Relaxed crystal structures

Ta2Mn (I4/mmm), relaxed in OFR2:
{"group": "I4/mmm", "cell": {"a": 3.076, "c": 9.672}, "sites": [["Ta", "4e", 0, 0, 0.3449], ["Mn", "2a", 0, 0, 0]]}
